Relaxed structures from a DFT study of Cu substituting for Al at the Σ3 (112)[1-10] symmetric tilt grain boundary in CsCl-type RuAl

They can include metastable forms and reference structures, such as a clean host or a free molecule. Learned potentials proposed many of the starting structures, and made any amorphous part.

A periodic cell (Al87CuRu88), relaxed in r2SCAN with the first 24 atoms held:
176
Lattice="8.4373 5.1668 0 -8.4373 5.1668 0 0 0 27.0687" pbc="T T T"
Al 1.055 0.953 0
Ru -3.164 3.517 0
Ru 1.055 3.517 0
Ru 5.273 3.517 0
Al -3.164 6.119 0
Al 1.055 6.119 0
Al 5.273 6.119 0
Ru 1.055 8.684 0
Ru -5.273 5.135 1.256
Ru -1.054 5.135 1.256
Ru 3.164 5.135 1.256
Ru 7.382 5.135 1.256
Al -1.054 2.572 1.362
Al 3.164 2.572 1.362
Al -1.055 7.739 1.362
Al 3.164 7.739 1.362
Al -1.054 2.572 25.707
Al 3.164 2.572 25.707
Al -1.055 7.739 25.707
Al 3.164 7.739 25.707
Ru -5.273 5.135 25.813
Ru -1.054 5.135 25.813
Ru 3.164 5.135 25.813
Ru 7.382 5.135 25.813
Ru 1.053 1.68 2.457
Al -3.165 4.27 2.521
Al 1.053 4.268 2.518
Al 5.272 4.269 2.519
Ru -3.165 6.847 2.456
Ru 1.054 6.847 2.457
Ru 5.272 6.848 2.457
Al 1.054 9.435 2.518
Al -1.057 0.877 3.748
Ru -5.273 3.454 3.739
Ru -1.057 3.454 3.74
Ru 3.163 3.455 3.739
Al -5.274 6.044 3.747
Al -1.057 6.044 3.748
Al 3.163 6.044 3.747
Ru -1.056 8.621 3.739
Al -3.165 2.572 4.926
Al 1.054 2.573 4.923
Ru -7.383 5.164 4.932
Ru -3.165 5.164 4.938
Ru 1.054 5.164 4.932
Ru 5.273 5.162 4.936
Al -3.165 7.74 4.923
Al 1.053 7.74 4.923
Ru -1.055 1.74 6.173
Al -5.274 4.325 6.171
Al -1.054 4.326 6.172
Al 3.165 4.325 6.173
Ru -5.272 6.907 6.173
Ru -1.058 6.908 6.173
Ru 3.162 6.906 6.173
Al -1.055 9.492 6.172
Al 1.056 0.853 7.366
Ru -3.163 3.442 7.372
Ru 1.054 3.438 7.367
Ru 5.274 3.434 7.372
Al -3.164 6.028 7.388
Al 1.052 6.019 7.366
Al 5.273 6.021 7.369
Ru 1.056 8.605 7.368
Al -1.056 2.608 8.615
Al 3.169 2.605 8.617
Ru -5.269 5.185 8.604
Ru -1.059 5.184 8.605
Ru 3.16 5.183 8.605
Ru 7.386 5.183 8.606
Al -1.058 7.771 8.617
Al 3.167 7.775 8.615
Ru 1.051 1.728 9.796
Al -3.163 4.313 9.796
Al 1.053 4.301 9.785
Al 5.274 4.309 9.79
Ru 1.058 6.895 9.797
Ru 5.273 6.899 9.804
Al 1.058 9.468 9.785
Ru -3.164 6.914 9.857
Al -1.058 0.909 11.014
Al -5.284 6.075 11.015
Al -1.045 6.075 11.016
Al 3.166 6.076 11.014
Ru -5.27 3.498 11.083
Ru -1.057 3.498 11.083
Ru 3.177 3.492 11.082
Ru -1.067 8.66 11.082
Al -3.165 2.616 12.181
Al 1.052 2.599 12.168
Al 1.056 7.765 12.168
Ru -7.399 5.195 12.268
Ru -3.168 5.247 12.28
Ru 1.067 5.195 12.268
Ru 5.271 5.203 12.258
Cu -3.165 7.806 12.305
Ru -1.062 1.648 13.531
Al -5.283 4.217 13.532
Al -1.053 4.217 13.531
Al 3.176 4.208 13.53
Ru -5.294 6.808 13.52
Ru -1.039 6.809 13.522
Ru 3.166 6.816 13.531
Al -1.074 9.374 13.53
Ru -7.395 5.195 14.78
Ru -3.168 5.178 14.791
Ru 1.059 5.195 14.78
Ru 5.269 5.196 14.787
Al -3.164 7.752 14.842
Al -3.164 2.582 14.898
Al 1.058 2.588 14.89
Al 1.052 7.755 14.89
Al -1.058 0.893 16.047
Ru -5.271 3.484 15.983
Ru -1.056 3.484 15.983
Ru 3.17 3.479 15.983
Al -5.279 6.059 16.035
Al -1.053 6.059 16.035
Al 3.163 6.06 16.046
Ru -1.059 8.646 15.983
Ru -3.165 6.877 17.246
Ru 1.055 1.71 17.266
Al -3.162 4.286 17.283
Al 1.057 4.287 17.269
Al 5.275 4.287 17.271
Ru 1.053 6.877 17.266
Ru 5.272 6.876 17.269
Al 1.056 9.454 17.269
Al -1.056 2.593 18.45
Al 3.166 2.591 18.448
Al -1.06 7.758 18.448
Ru -5.274 5.17 18.457
Ru -1.053 5.17 18.457
Ru 3.163 5.167 18.46
Ru 7.384 5.168 18.46
Al 3.162 7.76 18.45
Al 1.056 0.841 19.7
Ru -3.165 3.425 19.701
Ru 1.054 3.426 19.695
Ru 5.272 3.424 19.695
Al -3.164 6.01 19.692
Al 1.055 6.008 19.701
Al 5.274 6.006 19.7
Ru 1.052 8.593 19.696
Ru -1.055 1.732 20.896
Al -5.276 4.318 20.893
Al -1.056 4.318 20.893
Al 3.162 4.317 20.894
Ru -5.272 6.899 20.895
Ru -1.055 6.899 20.895
Ru 3.165 6.899 20.896
Al -1.057 9.483 20.894
Al -3.164 2.565 22.147
Al 1.054 2.565 22.143
Ru -7.384 5.156 22.134
Ru -3.166 5.157 22.132
Ru 1.053 5.156 22.135
Ru 5.271 5.156 22.134
Al -3.164 7.732 22.144
Al 1.054 7.732 22.143
Al -1.057 0.871 23.321
Ru -5.274 3.449 23.329
Ru -1.055 3.449 23.329
Ru 3.163 3.448 23.329
Al -5.276 6.038 23.321
Al -1.058 6.038 23.321
Al 3.161 6.038 23.321
Ru -1.055 8.615 23.329
Al -3.165 4.265 24.549
Al 1.054 4.264 24.55
Al 5.273 4.265 24.55
Ru 1.053 1.675 24.612
Ru -3.166 6.843 24.612
Ru 1.053 6.842 24.612
Ru 5.271 6.843 24.613
Al 1.054 9.431 24.55

A periodic cell (Al87CuRu88), relaxed in r2SCAN with the first 24 atoms held:
176
Lattice="8.4373 5.1668 0 -8.4373 5.1668 0 0 0 27.0687" pbc="T T T"
Al 1.055 0.953 0
Ru -3.164 3.517 0
Ru 1.055 3.517 0
Ru 5.273 3.517 0
Al -3.164 6.119 0
Al 1.055 6.119 0
Al 5.273 6.119 0
Ru 1.055 8.684 0
Ru -5.273 5.135 1.256
Ru -1.054 5.135 1.256
Ru 3.164 5.135 1.256
Ru 7.382 5.135 1.256
Al -1.054 2.572 1.362
Al 3.164 2.572 1.362
Al -1.055 7.739 1.362
Al 3.164 7.739 1.362
Al -1.054 2.572 25.707
Al 3.164 2.572 25.707
Al -1.055 7.739 25.707
Al 3.164 7.739 25.707
Ru -5.273 5.135 25.813
Ru -1.054 5.135 25.813
Ru 3.164 5.135 25.813
Ru 7.382 5.135 25.813
Ru 1.054 1.678 2.457
Al -3.165 4.267 2.517
Al 1.053 4.267 2.517
Al 5.272 4.267 2.517
Ru -3.165 6.845 2.455
Ru 1.054 6.845 2.455
Ru 5.272 6.846 2.457
Al 1.053 9.434 2.517
Al -1.056 0.874 3.745
Ru -5.274 3.452 3.738
Ru -1.056 3.452 3.739
Ru 3.162 3.452 3.738
Al -5.274 6.041 3.746
Al -1.056 6.042 3.745
Al 3.162 6.041 3.746
Ru -1.056 8.619 3.736
Al -3.165 2.57 4.922
Al 1.053 2.57 4.923
Ru -7.382 5.161 4.932
Ru -3.163 5.16 4.931
Ru 1.053 5.16 4.931
Ru 5.272 5.161 4.932
Al -3.165 7.736 4.92
Al 1.053 7.736 4.92
Ru -1.056 1.735 6.169
Al -5.271 4.323 6.17
Al -1.055 4.32 6.173
Al 3.162 4.322 6.17
Ru -5.274 6.904 6.17
Ru -1.056 6.902 6.168
Ru 3.163 6.904 6.17
Al -1.054 9.487 6.167
Al 1.054 0.848 7.366
Ru -3.164 3.431 7.369
Ru 1.056 3.43 7.37
Ru 5.272 3.432 7.362
Al -3.163 6.014 7.365
Al 1.052 6.013 7.365
Al 5.273 6.015 7.367
Ru 1.057 8.598 7.363
Al -1.054 2.597 8.615
Al 3.167 2.601 8.615
Ru -5.272 5.178 8.606
Ru -1.055 5.173 8.606
Ru 3.162 5.178 8.605
Ru 7.382 5.173 8.597
Al -1.054 7.765 8.606
Al 3.162 7.768 8.615
Ru 1.062 1.719 9.802
Al -3.165 4.297 9.791
Al 1.056 4.296 9.791
Al 5.272 4.297 9.782
Ru -3.16 6.888 9.797
Ru 1.051 6.887 9.798
Ru 5.267 6.886 9.802
Al 1.056 9.463 9.783
Al -1.055 0.918 10.998
Al -5.273 6.066 11.022
Al -1.055 6.071 11.017
Al 3.164 6.066 11.022
Ru -5.279 3.492 11.082
Ru -1.055 3.494 11.082
Ru 3.17 3.492 11.082
Ru -1.055 8.672 11.063
Al -3.166 2.604 12.171
Al 1.055 2.605 12.17
Al -3.158 7.768 12.175
Al 1.047 7.769 12.175
Ru -7.421 5.202 12.301
Ru -3.164 5.202 12.273
Ru 1.05 5.201 12.273
Ru 5.309 5.2 12.303
Ru -1.057 1.605 13.534
Al -5.27 4.22 13.533
Al -1.058 4.218 13.533
Al 3.152 4.22 13.533
Ru -5.294 6.816 13.534
Ru -1.059 6.83 13.534
Ru 3.177 6.817 13.534
Cu -1.055 9.358 13.533
Ru -7.425 5.205 14.765
Ru -3.166 5.204 14.794
Ru 1.048 5.204 14.794
Ru 5.307 5.203 14.763
Al -3.166 2.607 14.896
Al 1.056 2.608 14.897
Al -3.158 7.771 14.892
Al 1.047 7.772 14.892
Ru -5.279 3.495 15.984
Ru -1.055 3.497 15.984
Ru 3.171 3.495 15.984
Al -5.276 6.068 16.047
Al 3.162 6.068 16.046
Ru -1.055 8.676 16.003
Al -1.058 0.921 16.07
Al -1.057 6.074 16.051
Ru 1.06 1.722 17.265
Al -3.164 4.299 17.277
Al 1.058 4.299 17.277
Al 5.273 4.299 17.285
Ru -3.162 6.891 17.269
Ru 1.05 6.891 17.269
Ru 5.265 6.889 17.265
Al 1.057 9.466 17.284
Al -1.056 2.6 18.453
Al 3.165 2.604 18.453
Ru -5.271 5.181 18.462
Ru -1.054 5.176 18.462
Ru 3.163 5.181 18.462
Ru 7.383 5.176 18.471
Al -1.056 7.768 18.461
Al 3.159 7.771 18.452
Al 1.055 0.85 19.702
Ru -3.166 3.432 19.699
Ru 1.054 3.432 19.698
Ru 5.27 3.433 19.706
Al -3.162 6.015 19.703
Al 1.054 6.015 19.703
Al 5.275 6.016 19.701
Ru 1.055 8.6 19.705
Ru -1.054 1.737 20.899
Al -5.273 4.324 20.898
Al -1.057 4.321 20.895
Al 3.16 4.324 20.898
Ru -5.273 6.906 20.898
Ru -1.054 6.904 20.9
Ru 3.165 6.905 20.898
Al -1.057 9.488 20.902
Al -3.164 2.571 22.146
Al 1.055 2.57 22.146
Ru -7.384 5.161 22.137
Ru -3.165 5.16 22.137
Ru 1.052 5.16 22.137
Ru 5.271 5.161 22.137
Al -3.164 7.736 22.149
Al 1.055 7.736 22.148
Al -1.057 0.874 23.323
Ru -5.273 3.452 23.331
Ru -1.055 3.452 23.33
Ru 3.163 3.452 23.331
Al -5.275 6.041 23.322
Al -1.058 6.041 23.323
Al 3.16 6.041 23.322
Ru -1.055 8.618 23.333
Ru 1.053 1.678 24.613
Al -3.164 4.267 24.551
Al 1.054 4.267 24.551
Al 5.273 4.267 24.551
Ru -3.166 6.845 24.614
Ru 1.053 6.845 24.614
Ru 5.272 6.845 24.613
Al 1.054 9.434 24.551

A periodic cell (Al87CuRu88), relaxed in r2SCAN with the first 24 atoms held:
176
Lattice="8.4373 5.1668 0 -8.4373 5.1668 0 0 0 27.0687" pbc="T T T"
Al 1.055 0.953 0
Ru -3.164 3.517 0
Ru 1.055 3.517 0
Ru 5.273 3.517 0
Al -3.164 6.119 0
Al 1.055 6.119 0
Al 5.273 6.119 0
Ru 1.055 8.684 0
Ru -5.273 5.135 1.256
Ru -1.054 5.135 1.256
Ru 3.164 5.135 1.256
Ru 7.382 5.135 1.256
Al -1.054 2.572 1.362
Al 3.164 2.572 1.362
Al -1.055 7.739 1.362
Al 3.164 7.739 1.362
Al -1.054 2.572 25.707
Al 3.164 2.572 25.707
Al -1.055 7.739 25.707
Al 3.164 7.739 25.707
Ru -5.273 5.135 25.813
Ru -1.054 5.135 25.813
Ru 3.164 5.135 25.813
Ru 7.382 5.135 25.813
Ru 1.052 1.68 2.456
Al -3.165 4.269 2.518
Al 1.054 4.269 2.519
Al 5.272 4.269 2.518
Ru -3.166 6.847 2.457
Ru 1.054 6.847 2.457
Ru 5.273 6.846 2.456
Al 1.053 9.435 2.518
Al -1.056 0.876 3.75
Ru -5.275 3.456 3.738
Ru -1.055 3.453 3.737
Ru 3.163 3.455 3.739
Al -5.275 6.044 3.747
Al -1.056 6.042 3.745
Al 3.163 6.045 3.747
Ru -1.056 8.618 3.741
Al -3.165 2.573 4.92
Al 1.053 2.573 4.92
Ru -7.383 5.162 4.934
Ru -3.165 5.165 4.932
Ru 1.054 5.165 4.933
Ru 5.272 5.162 4.934
Al -3.164 7.74 4.924
Al 1.053 7.74 4.924
Ru -1.055 1.744 6.174
Al -5.272 4.328 6.171
Al -1.055 4.329 6.17
Al 3.162 4.329 6.172
Ru -5.277 6.912 6.171
Ru -1.056 6.904 6.171
Ru 3.165 6.912 6.171
Al -1.055 9.493 6.173
Al 1.053 0.856 7.365
Ru -3.16 3.443 7.364
Ru 1.051 3.442 7.364
Ru 5.267 3.44 7.371
Al -3.165 6.024 7.366
Al 1.054 6.024 7.367
Al 5.272 6.024 7.364
Ru 1.061 8.607 7.372
Al -1.054 2.618 8.618
Al 3.163 2.61 8.616
Ru -5.275 5.191 8.604
Ru -1.056 5.199 8.622
Ru 3.164 5.19 8.605
Ru 7.381 5.189 8.607
Al -1.054 7.782 8.609
Al 3.166 7.777 8.614
Ru 1.051 1.727 9.799
Al -3.165 4.301 9.787
Al 1.055 4.302 9.787
Al 5.271 4.304 9.79
Ru -3.143 6.887 9.804
Ru 1.033 6.887 9.806
Ru 5.277 6.894 9.799
Al 1.057 9.471 9.789
Al -1.056 0.913 11.018
Al -5.272 6.079 11.012
Cu -1.056 6.069 11.046
Al 3.162 6.079 11.012
Ru -5.273 3.499 11.076
Ru -1.055 3.52 11.085
Ru 3.162 3.499 11.076
Ru -1.054 8.658 11.068
Al -3.164 2.614 12.174
Al 1.052 2.614 12.175
Al -3.161 7.781 12.171
Al 1.049 7.781 12.172
Ru -7.389 5.218 12.27
Ru -3.159 5.219 12.269
Ru 1.045 5.221 12.271
Ru 5.274 5.218 12.27
Ru -1.057 1.654 13.529
Al -5.29 4.21 13.528
Al -1.058 4.225 13.54
Al 3.173 4.21 13.527
Ru -5.278 6.813 13.527
Ru -1.057 6.831 13.51
Ru 3.163 6.812 13.527
Al -1.059 9.392 13.529
Ru -7.386 5.19 14.792
Ru -3.181 5.186 14.775
Ru 1.065 5.186 14.776
Ru 5.269 5.19 14.792
Al -3.164 2.585 14.895
Al 1.055 2.584 14.895
Al -3.156 7.749 14.889
Al 1.046 7.749 14.889
Al -1.057 0.894 16.045
Ru -5.276 3.484 15.984
Ru -1.054 3.484 15.986
Ru 3.168 3.484 15.984
Al -5.277 6.063 16.048
Al -1.057 6.061 16.028
Al 3.164 6.064 16.048
Ru -1.054 8.649 15.987
Ru 1.052 1.71 17.27
Al -3.164 4.288 17.272
Al 1.058 4.287 17.273
Al 5.276 4.286 17.278
Ru -3.163 6.874 17.264
Ru 1.051 6.874 17.264
Ru 5.273 6.877 17.27
Al 1.055 9.452 17.278
Al 3.164 2.592 18.45
Al 3.16 7.759 18.45
Al -1.056 2.595 18.453
Ru -5.273 5.168 18.462
Ru -1.054 5.171 18.456
Ru 3.165 5.168 18.462
Ru 7.383 5.171 18.463
Al -1.056 7.761 18.451
Al 1.056 0.841 19.703
Ru -3.167 3.426 19.699
Ru 1.054 3.426 19.699
Ru 5.272 3.425 19.7
Al -3.163 6.008 19.7
Al 1.055 6.008 19.7
Al 5.274 6.008 19.703
Ru 1.052 8.592 19.701
Ru -1.055 1.734 20.898
Al -5.276 4.318 20.896
Al -1.057 4.318 20.893
Al 3.162 4.318 20.896
Ru -5.273 6.9 20.897
Ru -1.055 6.9 20.897
Ru 3.164 6.9 20.897
Al -1.057 9.485 20.897
Al -3.164 2.565 22.145
Al 1.055 2.566 22.146
Ru -7.384 5.156 22.136
Ru -3.166 5.156 22.135
Ru 1.052 5.156 22.135
Ru 5.271 5.156 22.137
Al -3.164 7.732 22.146
Al 1.055 7.732 22.147
Al -1.058 0.871 23.322
Ru -5.274 3.449 23.33
Ru -1.055 3.449 23.329
Ru 3.163 3.449 23.33
Al -5.276 6.038 23.322
Al -1.058 6.038 23.322
Al 3.16 6.039 23.322
Ru -1.055 8.616 23.33
Ru 1.053 1.676 24.613
Al -3.164 4.265 24.551
Al 1.054 4.265 24.551
Al 5.273 4.264 24.551
Ru -3.166 6.842 24.613
Ru 1.053 6.843 24.613
Ru 5.271 6.843 24.613
Al 1.054 9.431 24.551

A periodic cell (Al87CuRu88), relaxed in r2SCAN with the first 24 atoms held:
176
Lattice="8.4373 5.1668 0 -8.4373 5.1668 0 0 0 27.0687" pbc="T T T"
Al 1.055 0.953 0
Ru -3.164 3.517 0
Ru 1.055 3.517 0
Ru 5.273 3.517 0
Al -3.164 6.119 0
Al 1.055 6.119 0
Al 5.273 6.119 0
Ru 1.055 8.684 0
Ru -5.273 5.135 1.256
Ru -1.054 5.135 1.256
Ru 3.164 5.135 1.256
Ru 7.382 5.135 1.256
Al -1.054 2.572 1.362
Al 3.164 2.572 1.362
Al -1.055 7.739 1.362
Al 3.164 7.739 1.362
Al -1.054 2.572 25.707
Al 3.164 2.572 25.707
Al -1.055 7.739 25.707
Al 3.164 7.739 25.707
Ru -5.273 5.135 25.813
Ru -1.054 5.135 25.813
Ru 3.164 5.135 25.813
Ru 7.382 5.135 25.813
Ru 1.053 1.68 2.455
Al -3.165 4.268 2.515
Al 1.053 4.269 2.515
Al 5.272 4.268 2.516
Ru -3.167 6.846 2.455
Ru 1.054 6.848 2.454
Ru 5.272 6.846 2.455
Al 1.053 9.435 2.516
Al -1.057 0.875 3.744
Ru -5.274 3.454 3.736
Ru -1.056 3.454 3.736
Ru 3.162 3.454 3.736
Al -5.275 6.042 3.744
Al -1.057 6.041 3.737
Al 3.161 6.043 3.743
Ru -1.057 8.62 3.734
Al -3.165 2.572 4.919
Al 1.053 2.572 4.919
Ru -7.383 5.164 4.929
Ru -3.164 5.163 4.926
Ru 1.052 5.163 4.927
Ru 5.271 5.164 4.928
Al -3.166 7.739 4.918
Al 1.053 7.74 4.918
Ru -1.056 1.737 6.166
Al -5.272 4.326 6.164
Al -1.056 4.32 6.17
Al 3.16 4.325 6.164
Ru -5.275 6.907 6.166
Ru -1.056 6.898 6.156
Ru 3.164 6.907 6.166
Al -1.055 9.486 6.163
Al 1.052 0.852 7.363
Ru -3.166 3.434 7.364
Ru 1.055 3.435 7.365
Ru 5.268 3.436 7.358
Al -3.162 6.017 7.363
Al 1.051 6.017 7.363
Al 5.275 6.019 7.363
Ru 1.06 8.602 7.36
Al -1.054 2.592 8.613
Al 3.169 2.602 8.612
Ru -5.272 5.179 8.594
Ru -1.055 5.164 8.605
Ru 3.162 5.18 8.593
Ru 7.382 5.164 8.591
Al -1.054 7.75 8.571
Al 3.161 7.769 8.613
Ru 1.061 1.723 9.798
Al -3.166 4.3 9.786
Al 1.058 4.3 9.786
Al 5.278 4.305 9.781
Ru -3.151 6.893 9.795
Ru 1.043 6.893 9.795
Ru 5.268 6.89 9.798
Al 1.05 9.472 9.782
Al -1.054 0.909 10.989
Al -1.054 6.048 11.022
Al -5.265 6.086 11.011
Al 3.158 6.086 11.011
Ru -5.292 3.516 11.066
Ru -1.054 3.473 11.11
Ru 3.183 3.517 11.065
Ru -1.055 8.644 11.056
Al -3.21 2.618 12.142
Al 1.101 2.618 12.141
Al -3.187 7.767 12.175
Al 1.077 7.766 12.175
Ru -7.465 5.21 12.268
Ru -3.166 5.201 12.269
Ru 1.057 5.198 12.269
Ru 5.356 5.209 12.268
Cu -1.055 1.711 13.533
Al -5.304 4.253 13.533
Al -1.056 4.302 13.533
Al 3.195 4.253 13.533
Ru -5.318 6.832 13.534
Ru 3.205 6.833 13.533
Ru -1.057 6.947 13.533
Ru -1.054 9.396 13.533
Ru -7.467 5.214 14.798
Ru -3.167 5.202 14.798
Ru 1.055 5.201 14.798
Ru 5.356 5.212 14.798
Al -3.21 2.621 14.924
Al 1.102 2.621 14.925
Al -3.187 7.77 14.89
Al 1.077 7.77 14.891
Ru -5.292 3.519 16
Ru -1.054 3.475 15.956
Ru 3.184 3.519 16.001
Al -1.055 6.05 16.046
Ru -1.055 8.646 16.01
Al -1.055 0.912 16.078
Al -5.267 6.088 16.056
Al 3.157 6.088 16.056
Ru 1.06 1.725 17.269
Al -3.166 4.302 17.281
Al 1.059 4.302 17.281
Al 5.279 4.308 17.286
Ru -3.152 6.896 17.271
Ru 1.042 6.896 17.271
Ru 5.267 6.892 17.269
Al 1.051 9.475 17.285
Al -1.055 2.594 18.454
Al 3.168 2.604 18.455
Ru -5.272 5.181 18.473
Ru -1.054 5.167 18.462
Ru 3.163 5.182 18.474
Ru 7.383 5.167 18.476
Al -1.056 7.753 18.496
Al 3.159 7.771 18.455
Al 1.053 0.854 19.704
Ru -3.167 3.436 19.703
Ru 1.054 3.436 19.703
Ru 5.267 3.437 19.709
Al -3.161 6.019 19.704
Al 1.052 6.018 19.705
Al 5.275 6.021 19.705
Ru 1.058 8.604 19.707
Ru -1.055 1.738 20.902
Al -5.273 4.327 20.904
Al -1.057 4.322 20.897
Al 3.158 4.327 20.904
Ru -5.275 6.909 20.902
Ru -1.055 6.9 20.912
Ru 3.165 6.909 20.903
Al -1.056 9.487 20.905
Al -3.164 2.573 22.15
Al 1.054 2.573 22.15
Ru -7.384 5.165 22.139
Ru -3.165 5.164 22.142
Ru 1.051 5.164 22.141
Ru 5.27 5.164 22.14
Al -3.165 7.739 22.15
Al 1.054 7.74 22.149
Al -1.058 0.876 23.324
Ru -5.274 3.455 23.334
Ru -1.056 3.454 23.332
Ru 3.163 3.454 23.334
Al -5.276 6.043 23.325
Al -1.058 6.041 23.331
Al 3.16 6.043 23.325
Ru -1.056 8.62 23.334
Ru 1.053 1.68 24.614
Al -3.164 4.268 24.553
Al 1.054 4.269 24.553
Al 5.272 4.268 24.553
Ru -3.167 6.847 24.614
Ru 1.053 6.848 24.615
Ru 5.272 6.846 24.613
Al 1.053 9.435 24.552

A slab (Al87CuRu88, net moment 10.7 μB), relaxed in r2SCAN with the first 24 atoms held:
176
Lattice="8.4373 5.1668 0 -8.4373 5.1668 0 0 0 38.54" pbc="T T F"
Al -1.054 2.571 17.3
Al 3.165 2.571 17.3
Al -1.054 7.738 17.3
Al 3.165 7.738 17.3
Ru -5.272 5.135 17.399
Ru -1.054 5.135 17.399
Ru 3.165 5.136 17.399
Ru 7.383 5.135 17.399
Al 1.055 0.956 18.665
Ru -3.163 3.521 18.657
Ru 1.055 3.522 18.657
Ru 5.274 3.521 18.657
Al -3.163 6.123 18.665
Al 1.055 6.123 18.665
Al 5.274 6.123 18.665
Ru 1.055 8.688 18.657
Ru -5.272 5.139 19.915
Ru -1.054 5.139 19.915
Ru 3.165 5.139 19.915
Ru 7.383 5.139 19.915
Al -1.054 2.576 20.02
Al 3.165 2.576 20.02
Al -1.054 7.743 20.02
Al 3.165 7.743 20.02
Cu -3.166 2.434 6.436
Al 1.091 2.474 6.486
Ru -7.347 5.069 6.543
Ru 1.025 5.07 6.541
Al -3.165 7.572 6.482
Al 1.016 7.639 6.485
Ru -3.163 5.005 6.584
Ru 5.274 5.033 6.636
Ru -5.271 3.595 7.486
Ru -1.06 3.593 7.488
Ru 3.194 3.573 7.509
Ru -1.086 8.742 7.508
Al -0.999 0.991 7.622
Al 3.11 6.158 7.622
Al -5.268 6.143 7.659
Al -1.057 6.142 7.657
Ru 5.274 6.837 8.789
Ru 1.066 1.743 8.864
Al -3.163 4.274 8.939
Al 1.063 4.308 8.909
Ru -3.163 6.87 8.866
Ru 1.045 6.91 8.864
Al 1.047 9.474 8.91
Al 5.274 4.244 8.98
Al -1.058 2.619 10.011
Al 3.17 2.623 10.031
Al -1.058 7.79 10.031
Al 3.17 7.785 10.011
Ru -5.277 5.187 10.058
Ru -1.049 5.188 10.058
Ru 3.169 5.199 10.056
Ru 7.379 5.2 10.056
Al 1.054 0.854 11.296
Ru -3.164 3.413 11.283
Ru 1.054 3.435 11.284
Ru 5.273 3.42 11.315
Al -3.163 6.005 11.3
Al 1.059 6.021 11.296
Al 5.274 6.014 11.289
Ru 1.056 8.602 11.284
Ru -1.054 1.73 12.475
Al -5.273 4.314 12.487
Al -1.055 4.314 12.487
Al 3.158 4.318 12.488
Ru -5.271 6.894 12.478
Ru -1.054 6.894 12.478
Ru 3.166 6.897 12.476
Al -1.049 9.485 12.488
Al -3.163 2.561 13.737
Al 1.056 2.565 13.733
Ru -3.165 5.149 13.727
Ru -7.382 5.156 13.729
Ru 1.053 5.156 13.729
Ru 5.273 5.153 13.727
Al -3.163 7.724 13.748
Al 1.056 7.732 13.733
Al -1.057 0.874 14.907
Ru -5.273 3.449 14.92
Ru -1.053 3.449 14.92
Ru 3.164 3.45 14.921
Al -5.274 6.04 14.908
Al -1.058 6.04 14.908
Al 3.163 6.041 14.907
Ru -1.053 8.617 14.921
Al -3.164 4.265 16.14
Al 1.054 4.266 16.141
Al 5.273 4.266 16.14
Al 1.055 9.433 16.142
Ru 1.054 1.68 16.204
Ru -3.165 6.845 16.207
Ru 1.053 6.846 16.204
Ru 5.272 6.845 16.205
Ru 1.054 1.69 21.119
Ru -3.165 6.856 21.119
Ru 1.054 6.857 21.119
Ru 5.272 6.856 21.119
Al -3.164 4.277 21.177
Al 1.054 4.277 21.177
Al 5.273 4.277 21.177
Al 1.054 9.444 21.177
Al -1.056 0.877 22.4
Ru -5.273 3.458 22.395
Ru -1.055 3.458 22.395
Ru 3.164 3.458 22.395
Al -5.275 6.044 22.4
Al -1.056 6.044 22.4
Al 3.163 6.044 22.4
Ru -1.055 8.624 22.395
Al -3.164 2.584 23.592
Al 1.055 2.584 23.592
Ru -7.383 5.173 23.595
Ru -3.164 5.173 23.595
Ru 1.054 5.173 23.595
Ru 5.273 5.173 23.595
Al -3.164 7.751 23.592
Al 1.055 7.751 23.592
Ru -1.054 1.736 24.824
Al -5.273 4.319 24.824
Al -1.054 4.319 24.824
Al 3.164 4.319 24.824
Ru -5.272 6.903 24.824
Ru -1.054 6.902 24.824
Ru 3.165 6.903 24.823
Al -1.054 9.486 24.824
Al 1.056 0.862 26.032
Ru -3.163 3.445 26.049
Ru 1.056 3.445 26.049
Ru 5.274 3.445 26.049
Al -3.163 6.029 26.032
Al 1.056 6.029 26.032
Al 5.275 6.029 26.032
Ru 1.056 8.611 26.049
Al -1.053 2.59 27.25
Al 3.165 2.59 27.25
Ru -5.272 5.168 27.255
Ru -1.053 5.168 27.255
Ru 3.165 5.168 27.255
Ru 7.384 5.168 27.255
Al -1.053 7.757 27.25
Al 3.165 7.757 27.25
Ru 1.056 1.744 28.466
Al -3.162 4.34 28.51
Al 1.057 4.34 28.51
Al 5.275 4.34 28.51
Ru -3.163 6.911 28.466
Ru 1.056 6.911 28.466
Ru 5.274 6.911 28.466
Al 1.057 9.507 28.51
Al -1.054 0.861 29.638
Al -5.272 6.028 29.638
Al -1.054 6.027 29.638
Al 3.165 6.028 29.638
Ru -5.272 3.456 29.677
Ru -1.053 3.455 29.677
Ru 3.165 3.455 29.677
Ru -1.053 8.621 29.677
Al -3.163 2.677 30.885
Al 1.057 2.677 30.885
Al -3.163 7.844 30.885
Al 1.057 7.844 30.885
Ru -7.383 5.278 31.016
Ru -3.164 5.278 31.016
Ru 1.054 5.278 31.016
Ru 5.273 5.278 31.016
Ru -1.053 1.645 32.009
Al -5.274 4.207 32.041
Al -1.056 4.207 32.041
Al 3.163 4.207 32.041
Ru -5.272 6.812 32.009
Ru -1.053 6.812 32.009
Ru 3.166 6.812 32.01
Al -1.055 9.374 32.041
